Relaxed structures: Cc Cu2SnS3(010) on F-43m AlAs(100)

3 cells of Cu2SnS3(010) on 8 of AlAs(100), with [10-1] along [001]; the film is strained by +4.7% and −1.1% in the plane and −2.1% along its normal. The learned potential PET-MAD placed the film on the substrate, for up to three pairs of terminations. DFT then relaxed up to 6 Å on each side of the interface, with the rest of the substrate held and the rest of the film rigid, and the same atoms of each slab alone.

The strained slab of Cc Cu2SnS3(010) alone (48 Cu, 72 S and 24 Sn atoms), relaxed in r2SCAN+rVV10:
144
Lattice="-8.0146 -8.0146 0 4.0073 -12.0219 0 0 0 38.4" pbc="T T F"
S -2.826 -18.297 7.594
S -1.49 -11.618 7.594
S -0.154 -4.939 7.594
Cu -6.357 -12.591 8.601
Cu 0.322 -11.255 8.601
Cu -5.021 -5.912 8.601
Sn -3.792 -18.963 9.616
Sn -2.456 -12.284 9.616
Sn -1.121 -5.605 9.616
S -2.152 -14.756 9.75
S -7.495 -9.413 9.75
S -0.816 -8.077 9.75
S -4.852 -11.855 9.896
S 1.827 -10.519 9.896
S -3.516 -5.176 9.896
Cu -0.065 -15.127 10.452
Cu -5.408 -9.783 10.452
Cu 1.271 -8.448 10.452
Cu -5.898 -12.852 11.688
Cu 0.78 -11.516 11.688
Cu -4.563 -6.173 11.688
S -2.847 -18.027 11.779
Sn -3.265 -15.543 11.81
S 1.027 -13.802 11.79
S -1.511 -11.348 11.779
Sn -1.929 -8.864 11.81
S -4.316 -8.459 11.79
S 2.363 -7.123 11.79
S -0.176 -4.669 11.779
Sn -0.593 -2.185 11.81
S -4.833 -11.857 13.475
S 1.846 -10.521 13.475
S -3.497 -5.178 13.475
Cu -3.929 -18.969 13.611
Cu 0.083 -14.962 13.552
Cu -2.593 -12.29 13.611
Cu -5.261 -9.619 13.552
Cu 1.418 -8.283 13.552
Cu -1.257 -5.612 13.611
S -2.17 -14.541 13.714
S -7.513 -9.198 13.714
S -0.835 -7.862 13.714
Sn -5.964 -12.863 15.343
Sn 0.714 -11.527 15.343
Sn -4.629 -6.184 15.343
S -3.021 -17.914 15.437
S -5.497 -15.342 15.365
S 1.182 -14.006 15.365
S -1.685 -11.235 15.437
S -4.161 -8.663 15.365
S -0.349 -4.556 15.437
Cu -3.185 -15.623 15.478
Cu -1.849 -8.945 15.478
Cu -0.513 -2.266 15.478
Cu -3.851 -18.961 17.297
S -2.353 -14.575 17.341
Cu -2.515 -12.282 17.297
S -1.017 -7.896 17.341
Cu -1.179 -5.604 17.297
S 0.318 -1.217 17.341
Sn 0.047 -14.866 17.439
S -4.829 -12.001 17.416
S 1.85 -10.665 17.416
Sn -5.296 -9.523 17.439
Sn 1.383 -8.187 17.439
S -3.493 -5.322 17.416
S -2.843 -17.884 19.066
S -1.507 -11.205 19.066
S -0.171 -4.526 19.066
Cu -3.257 -15.63 19.166
Cu -5.932 -12.958 19.225
Cu 0.747 -11.623 19.225
Cu -1.921 -8.951 19.166
Cu -4.596 -6.279 19.225
Cu -0.585 -2.272 19.166
S -5.51 -15.209 19.328
S 1.169 -13.873 19.328
S -4.174 -8.53 19.328
Sn -3.961 -18.874 20.957
S -2.157 -14.674 20.979
Sn -2.625 -12.195 20.957
S -7.5 -9.331 20.979
S -0.821 -7.995 20.979
Sn -1.289 -5.516 20.957
Cu 0.154 -14.955 21.092
S -5.025 -11.903 21.051
S 1.654 -10.567 21.051
Cu -5.189 -9.612 21.092
Cu 1.49 -8.277 21.092
S -3.689 -5.224 21.051
Cu -5.855 -12.95 22.911
Cu 0.824 -11.615 22.911
Cu -4.519 -6.271 22.911
S -2.825 -18.011 23.03
S 0.986 -13.907 22.955
S -1.489 -11.333 23.03
S -4.357 -8.564 22.955
S 2.322 -7.228 22.955
S -0.153 -4.654 23.03
Sn -3.293 -15.533 23.053
Sn -1.957 -8.855 23.053
Sn -0.621 -2.176 23.053
S -4.846 -11.873 24.68
S 1.833 -10.537 24.68
S -3.51 -5.194 24.68
Cu -3.929 -18.969 24.839
Cu 0.083 -14.962 24.78
Cu -2.593 -12.29 24.839
Cu -5.261 -9.619 24.78
Cu 1.418 -8.283 24.78
Cu -1.257 -5.612 24.839
S -2.17 -14.541 24.942
S -7.513 -9.198 24.942
S -0.835 -7.862 24.942
S -2.988 -17.826 26.61
S -5.521 -15.355 26.612
S 1.158 -14.019 26.612
Sn -5.947 -12.873 26.583
Sn 0.732 -11.537 26.583
S -1.652 -11.147 26.61
S -4.185 -8.676 26.612
Sn -4.611 -6.194 26.583
S -0.316 -4.468 26.61
Cu -3.233 -15.547 26.717
Cu -1.898 -8.869 26.717
Cu -0.562 -2.19 26.717
Cu -4.119 -19.116 27.965
Cu -2.783 -12.437 27.965
Cu -1.448 -5.758 27.965
S -2.203 -14.513 28.501
S -7.546 -9.17 28.501
S -0.867 -7.834 28.501
S -4.863 -12.085 28.654
S 1.816 -10.749 28.654
S -3.527 -5.406 28.654
Sn 0.185 -14.963 28.772
Sn -5.158 -9.62 28.772
Sn 1.521 -8.284 28.772
Cu -3.677 -15.288 29.809
Cu -2.341 -8.609 29.809
Cu -1.006 -1.93 29.809
S 1.175 -14.325 30.789
S -4.168 -8.982 30.789
S 2.511 -7.646 30.789

The interface (56 Al, 56 As, 48 Cu, 72 S and 24 Sn atoms), relaxed in r2SCAN+rVV10:
256
Lattice="-8.0146 -8.0146 0 4.0073 -12.0219 0 0 0 53.76" pbc="T T F"
As -2.003 -15.744 6.804
As -2.002 -12.301 6.802
As -6.011 -11.736 6.804
As 2.004 -11.736 6.804
As -6.01 -8.294 6.802
As 2.005 -8.294 6.802
As -2.003 -7.729 6.804
As -2.002 -4.287 6.802
Al -6.008 -14.023 6.98
Al -2.001 -10.015 6.98
Al -6.008 -6.008 6.98
Al -2.001 -2.001 6.98
Al -4.008 -16.032 8.274
Al -4.006 -12.024 8.273
Al 0 -12.025 8.274
Al -4.008 -8.017 8.274
Al 0.002 -8.017 8.273
Al -4.006 -4.009 8.273
Al 0 -4.01 8.274
Al 0.002 -0.002 8.273
As -3.993 -18.037 9.724
As -4.023 -14.028 9.723
As 0.015 -14.029 9.724
As -3.993 -10.022 9.724
As -0.015 -10.02 9.723
As -4.023 -6.013 9.723
As 0.015 -6.015 9.724
As -0.015 -2.006 9.723
Al -2.004 -14.026 11.136
Al -6.011 -10.018 11.136
Al -2.004 -10.018 11.136
Al 2.004 -10.018 11.136
Al -6.011 -6.011 11.136
Al -2.004 -6.011 11.136
Al 2.004 -6.011 11.136
Al -2.004 -2.004 11.136
As -2.004 -16.029 12.553
As -6.011 -12.022 12.553
As -2.004 -12.022 12.553
As 2.004 -12.022 12.553
As -6.011 -8.015 12.553
As -2.004 -8.015 12.553
As 2.004 -8.015 12.553
As -2.004 -4.007 12.553
Al -4.007 -16.029 13.97
Al -4.007 -12.022 13.97
Al 0 -12.022 13.97
Al -4.007 -8.015 13.97
Al 0 -8.015 13.97
Al -4.007 -4.007 13.97
Al 0 -4.007 13.97
Al 0 0 13.97
As -4.007 -18.033 15.387
As -4.007 -14.026 15.387
As 0 -14.026 15.387
As -4.007 -10.018 15.387
As 0 -10.018 15.387
As -4.007 -6.011 15.387
As 0 -6.011 15.387
As 0 -2.004 15.387
Al -2.004 -14.026 16.803
Al -6.011 -10.018 16.803
Al -2.004 -10.018 16.803
Al 2.004 -10.018 16.803
Al -6.011 -6.011 16.803
Al -2.004 -6.011 16.803
Al 2.004 -6.011 16.803
Al -2.004 -2.004 16.803
As -2.004 -16.029 18.22
As -6.011 -12.022 18.22
As -2.004 -12.022 18.22
As 2.004 -12.022 18.22
As -6.011 -8.015 18.22
As -2.004 -8.015 18.22
As 2.004 -8.015 18.22
As -2.004 -4.007 18.22
Al -3.996 -20.019 19.633
Al -4.002 -15.988 19.631
Al -0.014 -11.972 19.602
Al -3.997 -8.044 19.634
Al -0.019 -8.001 19.65
Al -4.009 -4.034 19.631
Al 0.017 -4.032 19.629
Al -4.013 -12.027 19.666
As -0.048 -13.981 20.931
As -3.977 -17.986 20.997
As -3.948 -6.072 21.038
As 0.104 -2.028 21.004
As -4.036 -14.01 21.122
As -4.003 -10.023 21.131
As -0.037 -10.003 21.078
As -0.004 -6.01 21.099
Al -1.996 -2.042 22.227
Al -1.968 -14.138 22.447
Al 2.03 -9.927 22.407
Al -5.968 -6.02 22.414
Al -1.994 -5.845 22.543
Al -2.012 -10.022 22.556
Al -5.995 -9.914 22.58
Al 1.966 -6.141 22.56
As 2.244 -12.05 23.553
As -2.527 -3.8 23.738
As -1.821 -16.094 23.832
As -6.333 -12.055 23.888
As -6.225 -7.917 23.933
As -1.894 -12.12 23.98
As 1.838 -8.076 24.015
As -2.223 -8.009 23.983
Al -3.958 -16.39 24.903
Al 0.341 -11.837 24.872
Al -0.511 -3.525 24.917
Al -4.28 -7.677 25.273
Sn -4.281 -19.124 25.717
Cu -0.922 -15.77 26.141
S -5.627 -12.411 26.057
S -1.196 -8.322 26.101
Sn -3.187 -12.784 26.216
Cu 0.993 -8.822 26.161
Sn -1.313 -5.762 26.348
S -3.903 -5.751 26.421
S -0.272 -1.917 26.468
S -3.139 -15.214 26.729
S 1.106 -11.072 26.747
Cu -6.142 -10.364 26.872
S -4.472 -8.926 27.113
Cu -2.389 -9.489 27.813
S 0.303 -14.615 27.888
S 1.82 -7.922 28.112
Cu -5.163 -6.907 28.074
S -3.435 -18.79 28.192
S -2.259 -11.788 28.224
Cu -1.437 -2.944 28.195
Cu -0.043 -12.394 28.292
Cu -3.999 -16.628 28.435
S -0.901 -5.169 28.636
Cu 1.217 -5.87 28.73
Sn -5.941 -10.341 29.637
Sn -0.553 -15.772 29.878
Sn 0.747 -9.135 29.927
S -1.719 -8.64 29.889
S -3.016 -15.256 30.037
Cu -3.296 -12.882 29.98
Cu 3.426 -11.625 29.961
S 1.092 -11.517 30.098
Cu -2.087 -6.403 30.116
S -4.327 -6.17 30.058
S -0.492 -1.925 30.059
S -5.556 -12.77 30.159
S -3.65 -18.862 31.935
Cu -0.022 -12.345 31.891
S -2.314 -12.183 31.935
Cu -5.365 -7.002 31.891
Cu 1.314 -5.667 31.891
S -0.978 -5.504 31.935
Sn -3.941 -16.462 32.033
S 0.26 -14.659 32.009
Sn -2.605 -9.783 32.033
S -5.083 -9.316 32.009
S 1.596 -7.98 32.009
Sn -1.269 -3.104 32.033
S -5.623 -12.673 33.66
S 1.056 -11.337 33.66
S -4.287 -5.994 33.66
Cu -0.698 -15.762 33.819
Cu -3.369 -13.087 33.76
Cu 3.31 -11.751 33.76
Cu -6.041 -10.419 33.819
Cu 0.638 -9.084 33.819
Cu -2.034 -6.408 33.76
S -2.948 -15.34 33.922
S -1.612 -8.661 33.922
S -0.277 -1.982 33.922
S -3.749 -18.666 35.573
S 0.358 -14.855 35.645
Sn 0.066 -12.455 35.551
S -2.413 -11.987 35.573
S -4.985 -9.512 35.645
S 1.694 -8.176 35.645
Sn -5.278 -7.112 35.551
Sn 1.401 -5.776 35.551
S -1.078 -5.309 35.573
Cu -4.03 -16.355 35.686
Cu -2.695 -9.676 35.686
Cu -1.359 -2.997 35.686
Cu -0.69 -15.685 37.505
S -2.982 -15.523 37.549
Cu -6.033 -10.342 37.505
Cu 0.646 -9.006 37.505
S -1.646 -8.844 37.549
S -0.31 -2.165 37.549
Sn -3.273 -13.123 37.647
S -5.751 -12.655 37.623
Sn 3.406 -11.787 37.647
S 0.928 -11.319 37.623
Sn -1.937 -6.444 37.647
S -4.415 -5.976 37.623
S 0.388 -14.676 39.274
S -4.955 -9.333 39.274
S 1.724 -7.998 39.274
Cu -4.037 -16.427 39.374
Cu -0.03 -12.423 39.433
Cu -2.702 -9.748 39.374
Cu -5.373 -7.08 39.433
Cu 1.306 -5.744 39.433
Cu -1.366 -3.069 39.374
S -3.616 -18.679 39.536
S -2.28 -12 39.536
S -0.945 -5.322 39.536
Sn -0.602 -15.795 41.165
S -3.081 -15.327 41.187
Sn -5.945 -10.451 41.165
Sn 0.733 -9.116 41.165
S -1.745 -8.648 41.187
S -0.41 -1.969 41.187
Cu -3.363 -13.015 41.3
S -5.653 -12.851 41.258
Cu 3.316 -11.679 41.3
S 1.026 -11.515 41.258
Cu -2.027 -6.336 41.3
S -4.317 -6.172 41.258
S -3.643 -18.856 43.139
S -2.307 -12.177 43.139
S -0.972 -5.499 43.139
S 0.288 -14.65 43.214
Cu -0.005 -12.325 43.217
S -5.055 -9.306 43.214
S 1.624 -7.971 43.214
Cu -5.348 -6.982 43.217
Cu 1.331 -5.646 43.217
Sn -3.913 -16.457 43.263
Sn -2.577 -9.778 43.263
Sn -1.241 -3.099 43.263
S -5.533 -12.601 44.912
S 1.146 -11.266 44.912
S -4.197 -5.923 44.912
Cu -0.646 -15.696 45.102
S -2.914 -15.293 45.132
Cu -3.253 -13 45.085
Cu 3.426 -11.664 45.085
Cu -5.989 -10.353 45.102
Cu 0.69 -9.017 45.102
S -1.579 -8.614 45.132
Cu -1.918 -6.321 45.085
S -0.243 -1.935 45.132
Cu -4.26 -16.635 46.315
Sn -0.294 -12.627 46.265
Cu -2.924 -9.956 46.315
Sn -5.637 -7.283 46.265
Sn 1.042 -5.948 46.265
Cu -1.588 -3.278 46.315
S -3.785 -18.685 47.009
S 0.356 -14.794 46.96
S -2.449 -12.007 47.009
S -4.987 -9.451 46.96
S 1.692 -8.115 46.96
S -1.113 -5.328 47.009

The strained slab of Cc Cu2SnS3(010) alone (48 Cu, 72 S and 24 Sn atoms), relaxed in r2SCAN+rVV10:
144
Lattice="-8.0146 -8.0146 0 4.0073 -12.0219 0 0 0 34.56" pbc="T T F"
S -2.957 -15.47 6.923
S -5.77 -12.649 6.868
S 0.909 -11.313 6.868
S -1.621 -8.791 6.923
S -4.434 -5.97 6.868
S -0.286 -2.112 6.923
Cu -0.895 -15.946 7.55
Cu -6.238 -10.603 7.55
Cu 0.44 -9.268 7.55
Sn -3.629 -13.309 7.632
Sn 3.05 -11.973 7.632
Sn -2.293 -6.63 7.632
S 0.451 -14.616 8.749
S -4.892 -9.273 8.749
S 1.787 -7.937 8.749
Cu -3.972 -16.374 8.767
Cu 0.122 -12.336 8.77
Cu -2.636 -9.695 8.767
Cu -5.221 -6.993 8.77
Cu 1.458 -5.657 8.77
Cu -1.301 -3.016 8.767
S -3.502 -18.617 8.951
S -2.166 -11.938 8.95
S -0.831 -5.26 8.95
Sn -0.548 -15.787 10.615
Sn -5.891 -10.444 10.615
Sn 0.788 -9.108 10.615
S -3.02 -15.312 10.666
Cu -3.302 -12.972 10.663
S -5.613 -12.843 10.732
Cu 3.377 -11.636 10.664
S 1.065 -11.507 10.732
S -1.684 -8.633 10.666
Cu -1.966 -6.293 10.663
S -4.278 -6.164 10.732
S -0.348 -1.954 10.666
S -3.624 -18.856 12.619
Cu 0.004 -12.339 12.574
S -2.288 -12.177 12.619
Cu -5.339 -6.996 12.574
Cu 1.34 -5.66 12.574
S -0.952 -5.498 12.619
Sn -3.915 -16.456 12.716
S 0.286 -14.652 12.693
Sn -2.579 -9.777 12.716
S -5.057 -9.309 12.693
S 1.622 -7.973 12.693
Sn -1.243 -3.098 12.716
S -5.597 -12.666 14.343
S 1.082 -11.33 14.343
S -4.261 -5.987 14.343
Cu -3.343 -13.081 14.443
Cu 3.336 -11.745 14.443
Cu -2.008 -6.402 14.443
Cu -0.672 -15.756 14.503
Cu -6.015 -10.413 14.503
Cu 0.664 -9.077 14.503
S -2.922 -15.333 14.605
S -1.587 -8.655 14.605
S -0.251 -1.976 14.605
Sn 0.092 -12.449 16.234
Sn -5.252 -7.106 16.234
Sn 1.427 -5.77 16.234
S -3.723 -18.66 16.256
S 0.384 -14.848 16.328
S -2.387 -11.981 16.256
S -4.959 -9.505 16.328
S 1.72 -8.169 16.328
S -1.052 -5.302 16.256
Cu -4.005 -16.348 16.369
Cu -2.669 -9.669 16.369
Cu -1.333 -2.99 16.369
Cu -0.664 -15.678 18.188
S -2.956 -15.516 18.233
Cu -6.007 -10.335 18.188
Cu 0.672 -8.999 18.188
S -1.62 -8.837 18.233
S -0.284 -2.159 18.233
Sn -3.247 -13.116 18.33
S -5.725 -12.649 18.307
Sn 3.432 -11.78 18.33
S 0.954 -11.313 18.307
Sn -1.911 -6.437 18.33
S -4.389 -5.97 18.307
S 0.414 -14.67 19.957
S -4.929 -9.327 19.957
S 1.75 -7.991 19.957
Cu -4.011 -16.42 20.057
Cu -0.004 -12.416 20.117
Cu -2.675 -9.741 20.057
Cu -5.347 -7.073 20.117
Cu 1.332 -5.738 20.117
Cu -1.34 -3.062 20.057
S -3.59 -18.673 20.219
S -2.254 -11.994 20.219
S -0.919 -5.315 20.219
Sn -0.576 -15.788 21.848
Sn -5.919 -10.445 21.848
Sn 0.759 -9.109 21.848
S -3.055 -15.32 21.87
S -5.627 -12.845 21.942
S 1.052 -11.509 21.942
S -1.719 -8.641 21.87
S -4.291 -6.166 21.942
S -0.384 -1.963 21.87
Cu -3.337 -13.009 21.983
Cu 3.342 -11.673 21.983
Cu -2.001 -6.33 21.983
S -3.617 -18.85 23.823
S -2.281 -12.171 23.823
S -0.946 -5.492 23.823
Sn -3.887 -16.45 23.947
S 0.314 -14.643 23.898
Cu 0.021 -12.318 23.9
Sn -2.551 -9.771 23.947
S -5.029 -9.3 23.898
S 1.65 -7.964 23.898
Cu -5.322 -6.975 23.9
Cu 1.357 -5.639 23.9
Sn -1.215 -3.092 23.947
S -5.507 -12.595 25.596
S 1.172 -11.259 25.596
S -4.171 -5.916 25.596
Cu -0.62 -15.69 25.786
S -2.888 -15.286 25.816
Cu -3.227 -12.993 25.768
Cu 3.452 -11.658 25.768
Cu -5.963 -10.346 25.786
Cu 0.716 -9.011 25.786
S -1.553 -8.607 25.816
Cu -1.891 -6.315 25.768
S -0.217 -1.928 25.816
Sn -0.268 -12.62 26.948
Sn -5.611 -7.277 26.948
Sn 1.068 -5.941 26.948
Cu -4.234 -16.629 26.999
Cu -2.898 -9.95 26.999
Cu -1.562 -3.271 26.999
S 0.382 -14.787 27.644
S -4.961 -9.444 27.644
S 1.718 -8.108 27.644
S -3.759 -18.679 27.693
S -2.423 -12 27.693
S -1.087 -5.321 27.693

The interface (56 Al, 56 As, 48 Cu, 72 S and 24 Sn atoms), relaxed in r2SCAN+rVV10:
256
Lattice="-8.0146 -8.0146 0 4.0073 -12.0219 0 0 0 56" pbc="T T F"
As -2.003 -15.744 7.032
As -2.002 -12.301 7.029
As -6.011 -11.736 7.032
As 2.004 -11.736 7.032
As -6.01 -8.294 7.029
As 2.005 -8.294 7.029
As -2.003 -7.729 7.032
As -2.002 -4.287 7.029
Al -6.008 -14.023 7.208
Al -2.001 -10.015 7.208
Al -6.008 -6.008 7.208
Al -2.001 -2.001 7.208
Al -4.008 -16.032 8.501
Al -4.006 -12.024 8.501
Al 0 -12.025 8.501
Al -4.008 -8.017 8.501
Al 0.002 -8.017 8.501
Al -4.006 -4.009 8.501
Al 0 -4.01 8.501
Al 0.002 -0.002 8.501
As -3.993 -18.037 9.951
As -4.023 -14.028 9.951
As 0.015 -14.029 9.951
As -3.993 -10.022 9.951
As -0.015 -10.02 9.951
As -4.023 -6.013 9.951
As 0.015 -6.015 9.951
As -0.015 -2.006 9.951
Al -2.004 -14.026 11.364
Al -6.011 -10.018 11.364
Al -2.004 -10.018 11.364
Al 2.004 -10.018 11.364
Al -6.011 -6.011 11.364
Al -2.004 -6.011 11.364
Al 2.004 -6.011 11.364
Al -2.004 -2.004 11.364
As -2.004 -16.029 12.781
As -6.011 -12.022 12.781
As -2.004 -12.022 12.781
As 2.004 -12.022 12.781
As -6.011 -8.015 12.781
As -2.004 -8.015 12.781
As 2.004 -8.015 12.781
As -2.004 -4.007 12.781
Al -4.007 -16.029 14.197
Al -4.007 -12.022 14.197
Al 0 -12.022 14.197
Al -4.007 -8.015 14.197
Al 0 -8.015 14.197
Al -4.007 -4.007 14.197
Al 0 -4.007 14.197
Al 0 0 14.197
As -4.007 -18.033 15.614
As -4.007 -14.026 15.614
As 0 -14.026 15.614
As -4.007 -10.018 15.614
As 0 -10.018 15.614
As -4.007 -6.011 15.614
As 0 -6.011 15.614
As 0 -2.004 15.614
Al -2.004 -14.026 17.031
Al -6.011 -10.018 17.031
Al -2.004 -10.018 17.031
Al 2.004 -10.018 17.031
Al -6.011 -6.011 17.031
Al -2.004 -6.011 17.031
Al 2.004 -6.011 17.031
Al -2.004 -2.004 17.031
As -2.004 -16.029 18.448
As -6.011 -12.022 18.448
As -2.004 -12.022 18.448
As 2.004 -12.022 18.448
As -6.011 -8.015 18.448
As -2.004 -8.015 18.448
As 2.004 -8.015 18.448
As -2.004 -4.007 18.448
Al -4.003 -16.035 19.848
Al 0 -16.02 19.878
Al -4.001 -12.023 19.865
Al -0.002 -12.008 19.877
Al 0.001 -8.05 19.867
Al -4.006 -8.013 19.856
Al -0.01 -4.002 19.852
Al -0.001 -0.011 19.867
As -3.962 -14.047 21.239
As -0.02 -6.023 21.218
As -4.055 -18.032 21.272
As 0.021 -14.003 21.298
As -3.966 -10.004 21.271
As -0.018 -10.03 21.338
As -4.033 -6.023 21.273
As 0.011 -2.012 21.284
Al -6.008 -13.997 22.583
Al -2.057 -18.038 22.672
Al 2.023 -13.979 22.727
Al -1.986 -13.943 22.715
Al -5.965 -10.121 22.674
Al -2.004 -6.028 22.659
Al -2.029 -10.041 22.801
Al 2.002 -10.027 22.765
As -1.903 -16.013 24.079
As -5.603 -12.124 24.061
As -6.219 -8.082 24.079
As 1.744 -7.932 24.071
As -2.038 -4.031 24.063
As -1.932 -7.96 24.214
As -2.194 -12.03 24.255
As 2.225 -12.035 24.284
Al 0.214 -3.816 24.77
Al -4.097 -15.938 24.978
Al -0.007 -11.628 25.057
Al -4.136 -7.606 25.069
Cu -3.946 -4.469 25.299
Cu -0.044 -7.883 25.719
Cu -7.891 -8.276 25.808
S 0.084 -10.004 26.639
S 0.41 -2.512 26.567
S -4.209 -6.128 26.776
S -4.161 -15.834 27.187
Sn -2.459 -17.497 27.779
S 0.001 -6.652 27.795
S -4.091 -10.286 27.883
S -1.446 -13.231 27.983
S -7.037 -7.808 27.984
Sn -1.648 -10.843 28.131
Sn -0.433 -4.183 28.087
S -2.815 -3.497 28.165
Cu -4.714 -8.151 28.269
Cu 2.106 -6.929 28.443
Cu 0.592 -13.432 28.783
Sn 1.825 -9.798 29.658
Cu -1.048 -7.409 29.744
Cu -2.377 -14.094 29.89
Cu 0.172 -0.698 29.942
S -2.076 -16.404 30.029
S -4.685 -13.848 29.997
Sn -4.993 -11.423 29.959
S -3.383 -7.239 29.951
S 1.947 -12.327 30.084
S -0.802 -9.688 30.111
Sn -3.643 -4.839 30.064
S 0.536 -2.985 30.086
S -0.059 -6.372 31.627
S -1.372 -13.042 31.683
S -6.701 -7.697 31.671
Cu -3.126 -17.47 31.835
Cu 0.881 -13.459 31.776
Cu -1.791 -10.791 31.835
Cu -4.462 -8.116 31.776
Cu 2.216 -6.78 31.776
Cu -0.455 -4.112 31.835
S -4.041 -10.368 31.938
S 2.638 -9.032 31.938
S -2.706 -3.689 31.938
Sn -2.363 -14.162 33.567
S -4.842 -13.694 33.589
S 1.837 -12.359 33.589
Sn -7.706 -8.819 33.567
Sn -1.028 -7.483 33.567
S -3.506 -7.016 33.589
S -2.071 -16.562 33.661
Cu -5.123 -11.383 33.702
Cu 1.555 -10.047 33.702
S -0.735 -9.883 33.661
Cu -3.788 -4.704 33.702
S 0.601 -3.204 33.661
Cu -3.118 -17.392 35.521
Cu -1.783 -10.713 35.521
Cu -0.447 -4.034 35.521
S -1.501 -13.026 35.64
S -4.075 -10.551 35.565
S 2.604 -9.215 35.565
S -6.844 -7.683 35.64
S -0.165 -6.348 35.64
S -2.739 -3.872 35.565
Sn -5.702 -14.83 35.663
Sn 0.977 -13.494 35.663
Sn -4.366 -8.151 35.663
S -2.041 -16.384 37.29
S -0.705 -9.705 37.29
S 0.63 -3.026 37.29
Cu -2.458 -14.13 37.449
Cu -5.13 -11.455 37.39
Cu 1.549 -10.119 37.39
Cu -1.123 -7.451 37.449
Cu -3.795 -4.776 37.39
Cu 0.213 -0.772 37.449
S -4.709 -13.708 37.552
S 1.97 -12.372 37.552
S -3.373 -7.029 37.552
Sn -3.031 -17.502 39.181
Sn -1.695 -10.823 39.181
S -4.174 -10.355 39.203
S 2.505 -9.019 39.203
Sn -0.36 -4.144 39.181
S -2.839 -3.676 39.203
Cu 0.887 -13.387 39.316
S -1.403 -13.223 39.275
Cu -4.456 -8.043 39.316
S -6.746 -7.879 39.275
Cu 2.223 -6.708 39.316
S -0.067 -6.544 39.275
Cu -2.451 -14.053 41.135
Cu -1.115 -7.374 41.135
Cu 0.221 -0.695 41.135
S -4.743 -13.89 41.179
S 1.936 -12.555 41.179
S -3.407 -7.212 41.179
S -2.169 -16.366 41.254
Sn -5.034 -11.49 41.277
Sn 1.645 -10.155 41.277
S -0.833 -9.687 41.254
Sn -3.698 -4.812 41.277
S 0.503 -3.008 41.254
S -1.373 -13.044 42.904
S -6.716 -7.701 42.904
S -0.037 -6.365 42.904
Cu 0.881 -13.459 43.004
Cu -4.462 -8.116 43.004
Cu 2.216 -6.78 43.004
Cu -3.126 -17.47 43.063
Cu -1.791 -10.791 43.063
Cu -0.455 -4.112 43.063
S -4.041 -10.368 43.166
S 2.638 -9.032 43.166
S -2.706 -3.689 43.166
S -1.983 -16.529 44.834
Sn -2.373 -14.145 44.807
S -4.855 -13.719 44.836
S 1.824 -12.383 44.836
S -0.647 -9.85 44.834
Sn -7.716 -8.802 44.807
Sn -1.038 -7.466 44.807
S -3.519 -7.04 44.836
S 0.689 -3.171 44.834
Cu -5.048 -11.431 44.941
Cu 1.631 -10.096 44.941
Cu -3.712 -4.753 44.941
Cu -3.273 -17.66 46.189
Cu -1.937 -10.981 46.189
Cu -0.601 -4.303 46.189
S -4.014 -10.401 46.725
S 2.665 -9.065 46.725
S -2.678 -3.722 46.725
S -1.585 -13.061 46.878
S -6.928 -7.718 46.878
S -0.249 -6.382 46.878
Sn 0.88 -13.356 46.995
Sn -4.463 -8.012 46.995
Sn 2.216 -6.677 46.995
Cu -4.788 -11.875 48.033
Cu 1.891 -10.539 48.033
Cu -3.452 -5.196 48.033
S -5.161 -13.702 49.013
S 1.518 -12.366 49.013
S -3.825 -7.023 49.013
